Relaxed structures from a DFT study of interstitial H near the interface of Al2O3 on Al0.25Ga0.75N(0001)

They can include metastable forms and reference structures, such as a clean host or a free molecule. Learned potentials proposed many of the starting structures, and made any amorphous part.

A periodic cell (Al71Ga56H5N75O79, charge -1), relaxed in r2SCAN:
286
Lattice="11.4785 0 0 -0.4415 11.47 0 -0.3357 -0.4538 23.5157" pbc="T T T"
N 3.51 0.895 0.043
N 5.6 3.179 0.072
N 2.536 4.008 0.148
N 10.964 4.802 0.103
N 7.862 5.495 0.081
N 0.812 10.107 0.093
N 0.369 1.69 0.205
N 8.741 2.395 0.154
N 4.726 6.287 0.218
N 6.943 8.592 0.19
N 6.548 0.165 0.317
N 1.748 7.087 0.285
N 10.064 7.846 0.319
N 3.962 9.328 0.261
N 9.126 10.918 0.324
Al 5.188 1.461 0.739
Ga 2.196 2.182 0.732
Ga 10.491 3.015 0.74
Ga 7.369 3.718 0.692
Ga 4.335 4.465 0.776
Ga 1.226 5.264 0.805
Ga 9.59 6.005 0.802
Ga 6.554 6.765 0.781
Al 3.501 7.575 0.847
Ga 2.585 10.63 0.762
Ga 10.964 11.35 0.81
Al 8.297 0.717 0.874
Ga 0.371 8.363 0.852
Ga 8.686 9.089 0.893
Al 5.679 9.835 0.851
N 5.18 1.398 2.685
N 2.159 2.177 2.711
N 10.522 2.979 2.701
N 7.407 3.732 2.696
N 4.322 4.496 2.739
N 6.53 6.804 2.741
N 3.405 7.565 2.738
N 5.669 9.899 2.745
N 2.561 10.677 2.73
N 8.246 0.688 2.757
N 1.243 5.314 2.763
N 9.62 6.022 2.762
N 0.401 8.316 2.798
N 8.734 9.096 2.815
N 10.952 11.383 2.756
Al 6.509 0.189 3.339
Al 3.45 0.94 3.339
Ga 8.743 2.481 3.349
Ga 5.646 3.2 3.322
Ga 2.552 3.985 3.342
Ga 3.877 9.372 3.344
Ga 0.37 1.71 3.353
Ga 10.955 4.755 3.376
Ga 7.84 5.509 3.354
Ga 4.759 6.29 3.352
Al 1.688 7.054 3.374
Ga 10.077 7.813 3.378
Ga 6.958 8.586 3.399
Ga 0.815 10.126 3.392
Ga 9.168 10.899 3.388
N 6.523 0.189 5.241
N 3.408 0.91 5.257
N 0.315 1.738 5.314
N 8.787 2.487 5.311
N 5.647 3.225 5.284
N 2.546 3.99 5.297
N 10.93 4.717 5.337
N 7.814 5.555 5.311
N 4.798 6.325 5.312
N 1.669 7.048 5.272
N 10.036 7.849 5.33
N 3.843 9.399 5.298
N 0.829 10.141 5.341
N 9.172 10.851 5.343
N 6.99 8.573 5.353
Ga 8.285 0.694 5.922
Ga 5.179 1.441 5.903
Ga 2.102 2.208 5.943
Al 10.505 2.973 5.944
Ga 7.418 3.744 5.915
Ga 4.321 4.518 5.892
Ga 1.224 5.267 5.946
Ga 9.609 6.035 5.915
Al 6.533 6.817 5.906
Ga 3.433 7.593 5.912
Ga 0.349 8.339 5.928
Al 8.735 9.097 5.921
Ga 5.635 9.879 5.913
Al 2.555 10.646 5.921
Ga -0.088 -0.067 5.952
N 4.268 4.512 7.835
N 6.535 6.821 7.794
N 8.748 9.112 7.814
N 2.571 10.627 7.821
N -0.06 -0.028 7.91
N 8.279 0.726 7.881
N 5.159 1.461 7.855
N 2.059 2.252 7.921
N 10.495 2.926 7.854
N 7.438 3.714 7.869
N 1.251 5.243 7.918
N 9.618 6.022 7.856
N 3.435 7.641 7.863
N 0.346 8.331 7.874
N 5.583 9.892 7.863
Ga 5.627 3.252 8.441
Ga 4.759 6.317 8.414
Ga 6.959 8.631 8.435
Ga 6.498 0.208 8.508
Ga 3.392 0.944 8.511
Al 0.33 1.716 8.53
Al 8.749 2.467 8.463
Al 2.567 3.995 8.488
Ga 10.913 4.739 8.511
Ga 7.842 5.537 8.466
Ga 1.68 7.068 8.497
Ga 10.052 7.806 8.49
Al 3.853 9.394 8.472
Ga 0.808 10.113 8.517
Ga 9.188 10.9 8.48
N 8.776 2.487 10.347
N 4.767 6.3 10.332
N 5.6 3.287 10.376
N 2.642 4.019 10.401
N 7.812 5.548 10.413
N 10.046 7.774 10.428
N 6.929 8.712 10.368
N 3.846 9.432 10.37
N 9.2 10.9 10.419
N 6.45 0.221 10.476
N 3.355 0.922 10.48
N 0.299 1.723 10.471
N 10.882 4.721 10.48
N 1.692 7.057 10.457
N 0.843 10.074 10.474
Ga 7.401 3.731 10.923
Ga 1.23 5.247 10.938
Ga 5.11 1.537 11.043
Al 4.381 4.584 10.987
Ga 6.505 6.875 10.959
Ga 3.485 7.609 10.984
Ga 8.739 9.121 10.979
Al 5.588 9.916 10.993
Ga -0.071 -0.132 11.114
Ga 8.278 0.703 11.057
Ga 2.072 2.27 11.075
Al 10.457 2.961 11.054
Ga 0.329 8.277 11.103
Al 2.541 10.627 11.101
Ga 9.542 6.024 11.178
H 8.336 0.704 12.591
O 4.744 4.77 12.74
O 6.615 7.341 12.723
O 5.325 9.875 12.731
O 7.33 3.364 12.755
O 1.134 5.124 12.765
O 3.843 7.445 12.788
O 9.059 8.979 12.802
O 4.713 2.056 12.857
O 10.397 3.014 12.873
O 2.587 10.831 12.894
O -0.276 10.864 12.914
O 1.848 2.509 12.986
O 9.01 6.091 13
O 0.187 7.945 12.97
Al 5.689 3.403 13.632
Al 8.178 7.646 13.57
Al 8.757 2.834 13.742
Al 0.479 3.684 13.716
Al 5.309 8.25 13.698
Al 3.955 5.992 13.829
Al 10.599 9.332 13.81
Al 4.153 10.694 13.822
Al 0.789 6.506 13.918
Al 3.292 2.242 13.992
Al 1.563 -0.178 14.141
O 8.658 1.268 14.625
O -0.378 5.292 14.628
O 2.415 6.101 14.728
O 5.499 0.374 14.81
O 4.14 3.601 14.846
Al 9.305 5.669 14.814
O 6.933 8.554 14.755
O 5.107 6.75 14.893
O 4.183 9.261 14.853
O 0.701 9.763 14.949
O 0.374 0.849 15.035
O 3.034 0.776 14.991
O 9.46 7.533 15.004
O 6.649 2.889 15.096
O 8.993 3.92 15.062
O 9.458 10.178 15.076
Al 10.127 0.435 15.272
H 0.444 7.403 15.306
Al 7.007 1.06 15.443
O 0.872 3.343 15.434
O 7.486 5.807 15.571
Al 7.984 9.53 15.831
Al 6.483 7.217 16.006
Al 7.482 4.098 16.204
Al 0.798 8.648 16.249
Al 4.462 0.746 16.349
Al -0.129 4.682 16.373
O 7.248 10.999 16.405
Al 2.329 6.271 16.496
Al 0.532 1.897 16.569
Al 4.369 3.862 16.599
Al 3.958 9.001 16.552
O 10.285 1.204 16.821
O 9.748 5.656 16.818
O 2.428 8.077 16.768
Al 9.568 7.435 16.92
O 6.11 1.309 17.034
O 7.938 8.179 17.003
O 3.804 2.276 17.13
O 0.79 5.923 17.127
O 5.258 7.909 17.204
O 10.816 8.725 17.243
O 5.945 4.38 17.26
O 3.337 5.115 17.344
O 3.885 10.642 17.251
O -0.262 3.338 17.562
O 8.48 3.663 17.682
Al 7.088 0.244 17.952
O 1.493 1.327 18.018
Al 9.58 2.328 17.974
Al 9.09 5.206 18.57
O 8.443 1.048 18.668
Al 3.295 2.265 18.823
O 9.718 7.071 18.84
O 1.937 9.945 18.827
Al 5.118 7.529 18.94
Al 10.315 9.193 18.926
Al 5.912 4.514 19.074
O 5.81 10.626 19.058
Al 1.533 -0.035 19.193
O 2.112 3.589 19.226
O 8.695 9.979 19.216
Al 3.802 10.467 19.171
O -0.603 10.891 19.153
Al 0.282 3.307 19.333
Al 2.951 5.21 19.282
O 4.697 5.877 19.355
O 1.729 6.536 19.442
O 3.797 8.577 19.355
Al 9.838 0.331 19.549
O 10.532 2.016 19.503
O 10.649 4.796 19.516
O 3.408 0.642 19.559
O 4.804 3.18 19.554
O 7.547 5.092 19.594
Al -0.146 6.543 19.643
Al 1.976 8.336 19.599
Al 7.078 9.593 19.699
O 6.545 7.965 19.804
O 0.131 8.394 19.879
O 1.519 -0.243 21.128
O 6.721 1.978 21.245
O 0.556 3.484 21.229
O 3.062 5.025 21.208
O 3.9 10.504 21.191
O 9.297 0.498 21.288
Al 5.234 2.841 21.441
O 10.843 6.277 21.434
O 2.003 8.56 21.426
O 3.435 2.235 21.515
O 8.944 3.748 21.483
O 5.816 4.656 21.458
Al 7.608 5.032 21.526
O 7.238 9.663 21.482
Al 3.184 0.406 21.556
O 8.047 6.827 21.618
O 4.851 7.544 21.639
O 10.059 9.191 21.624
Al 10.608 4.456 21.681
Al 6.645 7.976 21.745
Al 0.486 9.564 21.658
Al 8.349 2.016 21.765
Al 2.244 3.554 21.78
Al 4.493 5.801 21.859
Al 3.661 8.898 21.896
Al 9.665 7.447 21.999
Al 8.755 10.369 22.016
H 0.046 1.201 22.698
H 6.234 -0.3 22.806
H 1.377 6.666 22.779

A periodic cell (Al71Ga56H5N75O79, charge -1), relaxed in r2SCAN:
286
Lattice="11.4785 0 0 -0.4415 11.47 0 -0.3357 -0.4538 23.5157" pbc="T T T"
N 3.475 0.896 0.025
N 5.568 3.185 0.07
N 2.513 4.009 0.103
N 10.919 4.815 0.131
N 7.829 5.514 0.087
N 0.786 10.104 0.068
N 0.339 1.698 0.204
N 8.707 2.414 0.158
N 4.696 6.309 0.214
N 6.909 8.61 0.197
N 6.52 0.177 0.328
N 1.717 7.094 0.282
N 10.017 7.861 0.344
N 3.932 9.344 0.264
N 9.098 10.941 0.345
Al 5.157 1.471 0.735
Ga 2.17 2.197 0.717
Ga 7.331 3.739 0.695
Ga 10.458 3.022 0.753
Ga 4.303 4.476 0.755
Ga 1.206 5.259 0.793
Ga 9.547 6.017 0.825
Ga 6.522 6.776 0.786
Al 3.47 7.586 0.847
Ga 2.549 10.637 0.762
Ga 10.943 11.354 0.81
Al 8.265 0.738 0.888
Ga 0.337 8.364 0.853
Ga 8.648 9.11 0.912
Al 5.649 9.849 0.866
N 5.153 1.4 2.684
N 2.137 2.18 2.701
N 10.499 2.98 2.71
N 7.383 3.737 2.701
N 4.296 4.5 2.727
N 6.505 6.809 2.746
N 3.379 7.568 2.737
N 2.534 10.678 2.728
N 8.222 0.696 2.767
N 1.223 5.312 2.755
N 9.595 6.025 2.781
N 0.377 8.315 2.798
N 8.707 9.102 2.829
N 5.643 9.902 2.754
N 10.934 11.383 2.755
Al 6.485 0.193 3.344
Al 3.424 0.942 3.339
Ga 5.62 3.205 3.319
Ga 2.532 3.986 3.343
Ga 3.85 9.371 3.348
Ga 0.351 1.711 3.355
Ga 8.72 2.488 3.359
Ga 10.937 4.757 3.382
Ga 7.814 5.513 3.367
Ga 4.734 6.29 3.353
Al 1.666 7.051 3.376
Ga 10.053 7.816 3.389
Ga 6.933 8.586 3.411
Ga 0.791 10.123 3.398
Ga 9.148 10.904 3.393
N 6.508 0.182 5.244
N 3.388 0.901 5.258
N 0.3 1.732 5.316
N 8.775 2.484 5.319
N 5.631 3.221 5.283
N 2.531 3.984 5.299
N 10.919 4.712 5.345
N 7.798 5.55 5.323
N 4.782 6.318 5.314
N 1.652 7.038 5.278
N 10.021 7.842 5.342
N 3.823 9.387 5.299
N 0.811 10.131 5.346
N 9.16 10.845 5.345
N 6.974 8.563 5.362
Ga 8.275 0.687 5.922
Ga 5.162 1.435 5.898
Ga 2.085 2.202 5.949
Ga 7.404 3.737 5.921
Ga 4.305 4.513 5.897
Ga 9.596 6.026 5.928
Al 6.514 6.807 5.919
Ga 3.417 7.58 5.922
Ga 0.335 8.329 5.941
Al 8.72 9.092 5.927
Ga 5.616 9.868 5.912
Al 2.538 10.633 5.924
Ga 11.377 -0.072 5.959
Al 10.495 2.968 5.956
Ga 1.211 5.259 5.962
N 5.151 1.443 7.846
N 4.26 4.498 7.84
N 6.52 6.802 7.809
N 8.738 9.104 7.819
N 2.558 10.598 7.822
N -0.067 -0.039 7.915
N 8.281 0.71 7.877
N 2.049 2.24 7.929
N 10.496 2.917 7.869
N 7.436 3.698 7.874
N 1.247 5.229 7.939
N 9.614 6.005 7.872
N 3.426 7.614 7.875
N 0.337 8.315 7.89
N 5.567 9.867 7.855
Ga 5.623 3.236 8.433
Ga 4.747 6.294 8.447
Ga 6.95 8.619 8.439
Ga 6.498 0.181 8.48
Ga 3.38 0.919 8.494
Al 8.75 2.448 8.47
Al 2.568 3.978 8.506
Ga 10.912 4.726 8.541
Ga 7.834 5.521 8.477
Ga 1.673 7.054 8.522
Ga 10.036 7.795 8.495
Al 3.844 9.364 8.481
Ga 0.793 10.103 8.527
Ga 9.187 10.889 8.498
Al 0.322 1.698 8.553
N 6.463 0.176 10.425
N 8.792 2.457 10.351
N 5.609 3.254 10.361
N 2.659 3.991 10.424
N 7.808 5.527 10.426
N 4.761 6.262 10.375
N 10.025 7.763 10.43
N 6.924 8.697 10.367
N 3.839 9.384 10.379
N 9.211 10.887 10.438
N 3.347 0.877 10.451
N 0.299 1.693 10.502
N 10.897 4.71 10.527
N 1.682 7.043 10.491
N 0.827 10.06 10.485
Ga 7.411 3.697 10.914
Ga 5.128 1.472 10.952
Al 4.41 4.534 11.035
Ga 1.259 5.225 10.971
Ga 6.505 6.866 10.967
Ga 3.48 7.572 11.045
Ga 8.729 9.118 10.997
Al 5.578 9.898 10.997
Ga 8.269 0.675 11.067
Ga 2.082 2.23 11.068
Al 10.461 2.938 11.088
Ga 0.302 8.278 11.093
Al 2.538 10.587 11.095
Ga -0.071 -0.168 11.19
Ga 9.531 6.02 11.186
H 8.253 0.612 12.596
O 7.379 3.296 12.723
O 6.597 7.393 12.715
O 5.286 9.912 12.729
O 4.784 1.86 12.754
O 4.851 4.649 12.797
O 1.274 5.127 12.828
O 9.032 9.013 12.822
O 10.435 3.016 12.904
O 3.843 7.365 12.857
O 0.086 7.951 12.946
O 2.559 10.754 12.874
O 1.902 2.467 12.99
O 8.986 6.137 13.013
O -0.271 10.782 13.007
Al 5.753 3.193 13.619
Al 8.148 7.687 13.56
Al 0.541 3.663 13.708
Al 5.312 8.328 13.718
Al 8.756 2.854 13.823
Al 0.705 6.536 13.802
Al 3.369 2.029 13.89
Al 4.197 5.939 13.881
Al 10.55 9.229 13.928
Al 4.133 10.783 13.867
Al 1.155 11.111 14.194
O 8.771 1.234 14.596
O -0.373 5.353 14.582
H 1.843 7.115 14.715
O 5.621 0.393 14.823
O 4.383 3.08 14.845
Al 9.329 5.718 14.802
O 7.025 8.633 14.758
O 3.175 0.557 14.921
O 5.245 6.897 14.889
O 4.227 9.331 14.876
O 6.889 2.859 15.029
O 9.632 7.606 14.988
O 0.523 0.787 15.118
O 9.076 3.977 15.098
O 0.749 9.611 15.108
O 9.518 10.208 15.15
O 3.268 5.262 15.196
Al 10.245 0.458 15.259
Al 7.119 1.058 15.447
O 0.835 3.366 15.431
O 7.56 5.878 15.553
Al 8.039 9.59 15.868
Al 6.57 7.297 16.03
Al 7.475 4.149 16.183
Al 4.547 0.87 16.33
Al -0.12 4.754 16.348
Al 4.121 4.019 16.398
Al 2.425 6.267 16.412
O 7.297 11.041 16.461
Al 0.57 1.954 16.584
Al 4.047 9.061 16.573
O 10.321 1.322 16.776
O 0.782 6.132 16.85
O 2.577 8.057 16.767
Al 1.027 9.04 16.75
O 9.77 5.712 16.858
Al 9.672 7.486 16.908
O 6.171 1.403 17.035
O 8.023 8.203 16.991
O 3.745 2.347 17.107
O 5.83 4.455 17.105
O 5.344 7.984 17.245
O 10.837 8.768 17.312
O 3.976 10.718 17.294
O -0.201 3.44 17.598
O 3.181 5.088 17.573
O 8.462 3.723 17.677
Al 7.14 0.341 17.958
O 1.506 1.347 18.016
Al 9.608 2.411 17.959
O 1.573 9.802 18.347
Al 9.051 5.269 18.571
O 8.485 1.133 18.664
Al 3.254 2.272 18.793
Al 5.821 4.559 18.923
O 9.712 7.148 18.895
Al 5.064 7.6 18.96
Al 10.273 9.222 18.972
Al 1.523 -0.08 19.088
O 5.894 10.751 19.114
O 8.677 10.039 19.229
Al 4.075 10.601 19.202
O -0.637 10.94 19.167
Al 2.89 5.237 19.332
O 3.74 8.755 19.281
Al 0.245 3.377 19.39
O 2.078 3.55 19.398
O 4.662 5.951 19.396
O 1.634 6.578 19.428
O 3.392 0.553 19.475
O 10.538 2.072 19.5
O 4.788 3.206 19.534
O 10.598 4.86 19.544
O 7.457 5.139 19.543
Al 1.935 8.379 19.534
Al 9.84 0.403 19.571
Al -0.208 6.599 19.734
Al 7.096 9.642 19.74
O 6.488 8.049 19.823
O 0.103 8.469 19.981
O 1.573 -0.331 21.019
O 6.687 1.973 21.234
O 3.012 5.074 21.223
O 3.977 10.553 21.203
O 9.282 0.542 21.302
O 0.477 3.528 21.278
Al 5.215 2.866 21.398
O 2.039 8.607 21.358
Al 3.177 0.395 21.545
O 3.418 2.212 21.462
O 8.883 3.785 21.474
O 5.769 4.668 21.497
Al 7.54 5.057 21.491
O 10.79 6.314 21.492
O 7.215 9.703 21.515
O 7.99 6.849 21.608
O 4.813 7.584 21.623
O 9.995 9.212 21.646
Al 0.459 9.531 21.627
Al 2.208 3.55 21.704
Al 10.541 4.49 21.729
Al 8.307 2.047 21.774
Al 6.606 8.015 21.76
Al 4.463 5.831 21.851
Al 3.659 8.946 21.909
Al 9.594 7.478 22.032
Al 8.729 10.414 22.041
H -0.005 1.227 22.697
H 6.21 -0.29 22.817
H 1.352 6.662 22.777

A periodic cell (Al71Ga56H5N75O79, charge +1), relaxed in HSE06:
286
Lattice="11.4785 0 0 -0.4415 11.47 0 -0.3357 -0.4538 23.5157" pbc="T T T"
N 3.482 0.89 0.011
N 5.569 3.184 0.035
N 2.523 4.005 0.126
N 10.944 4.792 0.143
N 7.835 5.496 0.071
N 0.794 10.094 0.067
N 0.35 1.685 0.206
N 8.717 2.4 0.153
N 4.703 6.296 0.202
N 6.911 8.601 0.187
N 6.527 0.168 0.32
N 1.727 7.085 0.291
N 10.027 7.85 0.345
N 3.941 9.335 0.261
N 9.106 10.926 0.329
Al 5.165 1.462 0.727
Ga 2.175 2.182 0.729
Ga 7.342 3.719 0.69
Ga 10.468 3.001 0.766
Ga 4.315 4.47 0.771
Ga 1.218 5.259 0.822
Ga 9.561 6.004 0.823
Ga 6.53 6.771 0.782
Ga 2.558 10.63 0.764
Ga 10.948 11.343 0.812
Al 8.274 0.722 0.885
Al 3.479 7.579 0.854
Ga 0.347 8.356 0.861
Ga 8.653 9.102 0.909
Al 5.658 9.842 0.869
N 5.162 1.399 2.67
N 2.145 2.174 2.702
N 10.506 2.972 2.714
N 7.389 3.73 2.686
N 4.308 4.495 2.727
N 6.513 6.803 2.735
N 3.39 7.564 2.738
N 2.543 10.673 2.722
N 8.233 0.687 2.761
N 1.232 5.306 2.768
N 9.602 6.017 2.771
N 0.385 8.311 2.799
N 8.714 9.096 2.822
N 5.651 9.895 2.751
N 10.94 11.374 2.753
Al 6.493 0.188 3.337
Al 3.435 0.936 3.336
Ga 5.63 3.198 3.319
Ga 2.543 3.979 3.348
Ga 3.859 9.37 3.348
Ga 0.358 1.7 3.356
Ga 8.725 2.479 3.354
Ga 10.941 4.75 3.384
Ga 7.82 5.506 3.358
Ga 4.745 6.288 3.354
Al 1.674 7.049 3.379
Ga 10.059 7.812 3.384
Ga 6.943 8.582 3.407
Ga 0.801 10.12 3.398
Ga 9.155 10.895 3.394
N 6.516 0.183 5.237
N 3.4 0.901 5.254
N 0.309 1.726 5.314
N 8.777 2.481 5.312
N 5.64 3.219 5.277
N 2.54 3.98 5.3
N 10.922 4.711 5.343
N 7.804 5.549 5.312
N 4.789 6.318 5.311
N 1.66 7.039 5.278
N 10.03 7.843 5.335
N 3.834 9.389 5.298
N 0.82 10.131 5.343
N 9.168 10.844 5.345
N 6.982 8.566 5.356
Ga 8.28 0.685 5.916
Ga 5.173 1.434 5.893
Ga 2.093 2.196 5.94
Al 10.499 2.961 5.941
Ga 7.411 3.738 5.912
Ga 4.316 4.51 5.888
Ga 1.218 5.257 5.946
Ga 9.598 6.031 5.915
Al 6.524 6.81 5.906
Ga 3.424 7.585 5.913
Ga 0.343 8.331 5.933
Al 8.729 9.091 5.926
Ga 5.627 9.872 5.906
Al 2.547 10.635 5.917
Ga 11.385 -0.076 5.956
N 5.164 1.451 7.845
N 4.27 4.499 7.832
N 6.529 6.813 7.796
N 8.749 9.107 7.824
N 2.567 10.61 7.819
N -0.057 -0.044 7.915
N 8.283 0.712 7.875
N 2.06 2.232 7.923
N 10.496 2.909 7.856
N 7.438 3.708 7.866
N 1.248 5.229 7.927
N 9.615 6.02 7.859
N 3.428 7.624 7.87
N 0.348 8.32 7.885
N 5.582 9.879 7.854
Al 8.745 2.453 8.45
Ga 5.631 3.24 8.429
Ga 4.756 6.303 8.407
Ga 6.957 8.625 8.428
Ga 6.503 0.193 8.486
Ga 3.403 0.923 8.49
Al 0.33 1.696 8.528
Al 2.572 3.976 8.47
Ga 10.902 4.724 8.491
Ga 7.838 5.531 8.455
Ga 1.675 7.054 8.502
Ga 10.055 7.802 8.49
Al 3.856 9.382 8.458
Ga 0.81 10.102 8.522
Ga 9.193 10.896 8.484
N 8.772 2.471 10.337
N 4.767 6.282 10.332
N 6.467 0.203 10.447
N 5.616 3.276 10.37
N 2.652 3.986 10.392
N 7.808 5.55 10.408
N 10.06 7.775 10.442
N 6.936 8.706 10.369
N 3.854 9.415 10.358
N 9.217 10.899 10.434
N 3.387 0.891 10.463
N 0.311 1.695 10.49
N 10.863 4.706 10.466
N 1.687 7.022 10.49
N 0.853 10.055 10.492
Ga 7.416 3.728 10.907
Ga 1.22 5.191 10.885
Ga 6.5 6.877 10.945
Ga 5.146 1.512 11
Ga 2.106 2.22 11.017
Al 10.449 2.937 11.022
Al 4.391 4.561 10.969
Ga 3.492 7.601 10.953
Ga 8.747 9.125 10.972
Al 5.59 9.914 10.982
Ga 8.279 0.69 11.053
Ga 9.533 6.029 11.143
Ga 0.339 8.269 11.123
Al 2.559 10.605 11.094
Ga -0.058 -0.172 11.158
H 8.284 0.701 12.593
O 4.744 4.748 12.745
O 1.081 4.938 12.729
O 6.575 7.364 12.719
O 5.314 9.923 12.727
O 4.815 2.013 12.83
O 7.387 3.43 12.758
O 3.87 7.49 12.763
O 9.059 9.004 12.806
O 10.418 2.961 12.858
O 2.589 10.801 12.892
O 1.951 2.373 12.972
O 8.986 6.164 12.988
O 0.232 7.899 13.033
O -0.245 10.754 12.978
Al 8.128 7.706 13.526
Al 0.574 3.413 13.577
Al 5.743 3.393 13.617
Al 0.837 6.377 13.734
Al 5.298 8.319 13.681
Al 8.783 2.905 13.791
Al 4.017 6.041 13.754
Al 4.156 10.757 13.842
Al 10.57 9.236 13.906
Al 3.416 2.12 13.957
Al 1.154 11.17 14.157
O 8.729 1.314 14.617
O 2.42 6.139 14.598
O -0.377 5.609 14.699
Al 9.32 5.799 14.74
O 6.931 8.582 14.748
O 5.575 0.417 14.814
O 4.231 3.471 14.851
O 5.088 6.768 14.915
O 4.221 9.314 14.87
O 3.146 0.66 14.972
O 0.466 0.821 15.047
O 9.487 7.665 14.995
O 6.805 2.951 15.072
O 9.164 4.026 15.097
O 0.749 9.687 15.117
O 9.489 10.211 15.116
Al 10.189 0.462 15.242
O 0.731 3.357 15.33
Al 7.08 1.102 15.429
O 7.553 5.873 15.58
Al 7.991 9.571 15.806
Al 6.486 7.252 15.999
Al 7.539 4.166 16.227
Al -0.285 4.629 16.219
Al 2.498 6.316 16.344
Al 4.54 0.75 16.356
O 7.285 11.042 16.389
Al 0.545 1.923 16.556
Al 4.416 3.818 16.597
Al 4.004 9.028 16.561
O 2.465 8.062 16.697
O 10.317 1.273 16.775
Al 1.002 9.182 16.761
O 9.821 5.775 16.918
O 0.889 5.865 16.902
Al 9.539 7.522 16.894
O 6.172 1.36 17.023
O 7.929 8.24 16.999
O 3.823 2.246 17.138
H 0.358 6.583 17.241
O 5.272 7.927 17.213
O 5.974 4.397 17.257
O 3.338 5.094 17.251
O 10.88 8.636 17.311
O 3.952 10.659 17.293
O -0.218 3.398 17.538
O 8.546 3.735 17.676
Al 7.173 0.3 17.924
O 1.508 1.32 17.981
Al 9.629 2.377 17.96
O 1.571 9.813 18.349
O 8.498 1.112 18.646
Al 9.092 5.27 18.61
Al 3.267 2.241 18.82
Al 5.055 7.589 18.949
O 9.704 7.182 18.958
Al 10.264 9.158 19.005
Al 1.512 -0.08 19.099
Al 5.887 4.553 19.087
O 5.902 10.715 19.073
O -0.637 10.892 19.145
O 2.096 3.605 19.184
O 3.727 8.738 19.235
O 8.68 10.017 19.203
Al 4.083 10.579 19.219
Al 0.273 3.383 19.335
Al 2.918 5.223 19.252
O 4.632 5.926 19.297
O 1.65 6.577 19.322
O 3.388 0.529 19.467
O 10.577 2.054 19.48
O 4.772 3.201 19.53
O 10.663 4.879 19.494
Al 1.941 8.381 19.536
Al 9.852 0.376 19.558
O 7.533 5.127 19.589
Al 7.103 9.609 19.72
Al -0.206 6.598 19.796
O 6.482 8.021 19.8
O 0.133 8.442 19.991
O 1.571 -0.346 21.009
O 6.711 2.021 21.215
O 0.542 3.547 21.216
O 3.025 5.051 21.166
O 3.973 10.531 21.181
O 9.284 0.525 21.281
O 3.387 2.21 21.42
Al 5.215 2.856 21.434
O 5.777 4.688 21.406
O 2.054 8.588 21.35
Al 3.169 0.379 21.549
O 8.935 3.77 21.48
Al 7.58 5.046 21.537
O 10.793 6.282 21.512
O 7.222 9.68 21.49
O 7.996 6.846 21.616
O 4.809 7.564 21.589
O 10.004 9.194 21.622
Al 0.471 9.521 21.642
Al 8.325 2.038 21.774
Al 2.23 3.563 21.766
Al 10.586 4.453 21.763
Al 6.609 7.999 21.76
Al 4.453 5.819 21.855
Al 3.667 8.93 21.918
Al 9.596 7.467 22.041
Al 8.732 10.397 22.028
H 0.004 1.21 22.703
H 6.223 -0.309 22.812
H 1.362 6.653 22.789
